Relaxed crystal structures

Th4PdZn (I422), relaxed in r2SCAN:
{"group": "I422", "cell": {"a": 7.441, "c": 5.766}, "sites": [["Th", "8j", 0.3411, 0.8411, 0.25], ["Pd", "2a", 0, 0, 0], ["Zn", "2b", 0, 0, 0.5]]}

ThRuI (P-3m1), relaxed in r2SCAN:
{"group": "P-3m1", "cell": {"a": 4.297, "c": 11.974}, "sites": [["Th", "2c", 0, 0, 0.1543], ["Ru", "2d", "1/3", "2/3", 0.9826], ["I", "2d", "1/3", "2/3", 0.3448]]}

ThOsI (P-3m1), relaxed in r2SCAN:
{"group": "P-3m1", "cell": {"a": 4.314, "c": 12.044}, "sites": [["Th", "2c", 0, 0, 0.157], ["Os", "2d", "1/3", "2/3", 0.9823], ["I", "2d", "1/3", "2/3", 0.3457]]}

ThOsI (P-3m1), relaxed in PBEsol:
{"group": "P-3m1", "cell": {"a": 4.282, "c": 11.69}, "sites": [["Th", "2c", 0, 0, 0.16], ["Os", "2d", "1/3", "2/3", 0.9823], ["I", "2d", "1/3", "2/3", 0.3504]]}

ThAuSn (P-6m2), relaxed in r2SCAN:
{"group": "P-6m2", "cell": {"a": 4.583, "c": 8.548}, "sites": [["Th", "1a", 0, 0, 0], ["Th", "1b", 0, 0, 0.5], ["Au", "2h", "1/3", "2/3", 0.2045], ["Sn", "2i", "2/3", "1/3", 0.2693]]}

Th2IrReI2 (R3m), relaxed in r2SCAN:
{"group": "R3m", "cell": {"a": 4.336, "c": 36.123}, "sites": [["Th", "3a", 0, 0, 0.0523], ["Th", "3a", 0, 0, 0.9476], ["Re", "3a", 0, 0, 0.3379], ["Ir", "3a", 0, 0, 0.66], ["I", "3a", 0, 0, 0.218], ["I", "3a", 0, 0, 0.7813]]}

ThPtSb (P-6m2), relaxed in r2SCAN:
{"group": "P-6m2", "cell": {"a": 4.514, "c": 8.321}, "sites": [["Th", "1a", 0, 0, 0], ["Th", "1b", 0, 0, 0.5], ["Pt", "2h", "1/3", "2/3", 0.2203], ["Sb", "2i", "2/3", "1/3", 0.2615]]}

ThAuSn (Imm2), relaxed in r2SCAN:
{"group": "Imm2", "cell": {"a": 4.71, "b": 7.809, "c": 8.17}, "sites": [["Th", "2a", 0, 0, 0.54], ["Th", "2b", 0, 0.5, 0.4994], ["Au", "4d", 0, 0.1917, 0.1899], ["Sn", "4d", 0, 0.2615, 0.8581]]}

ThAuGe (P-6m2), relaxed in r2SCAN:
{"group": "P-6m2", "cell": {"a": 4.377, "c": 4.145}, "sites": [["Th", "1a", 0, 0, 0], ["Au", "1d", "1/3", "2/3", 0.5], ["Ge", "1f", "2/3", "1/3", 0.5]]}

ThIrTe (Imm2), relaxed in r2SCAN:
{"group": "Imm2", "cell": {"a": 4.524, "b": 8.023, "c": 7.795}, "sites": [["Th", "2a", 0, 0, 0.54], ["Th", "2b", 0, 0.5, 0.5077], ["Ir", "4d", 0, 0.1982, 0.1971], ["Te", "4d", 0, 0.2564, 0.8633]]}

ThCuSn (Imm2), relaxed in r2SCAN:
{"group": "Imm2", "cell": {"a": 4.414, "b": 8.476, "c": 7.655}, "sites": [["Th", "2a", 0, 0, 0.5338], ["Th", "2b", 0, 0.5, 0.54], ["Cu", "4d", 0, 0.2181, 0.2042], ["Sn", "4d", 0, 0.2482, 0.8704]]}

ThCuSn (P-6m2), relaxed in r2SCAN:
{"group": "P-6m2", "cell": {"a": 4.407, "c": 8.496}, "sites": [["Th", "1a", 0, 0, 0], ["Th", "1b", 0, 0, 0.5], ["Cu", "2h", "1/3", "2/3", 0.2228], ["Sn", "2i", "2/3", "1/3", 0.2559]]}

ThCuSn (P-6m2), relaxed in PBEsol:
{"group": "P-6m2", "cell": {"a": 4.383, "c": 8.296}, "sites": [["Th", "1a", 0, 0, 0], ["Th", "1b", 0, 0, 0.5], ["Cu", "2h", "1/3", "2/3", 0.2236], ["Sn", "2i", "2/3", "1/3", 0.2549]]}
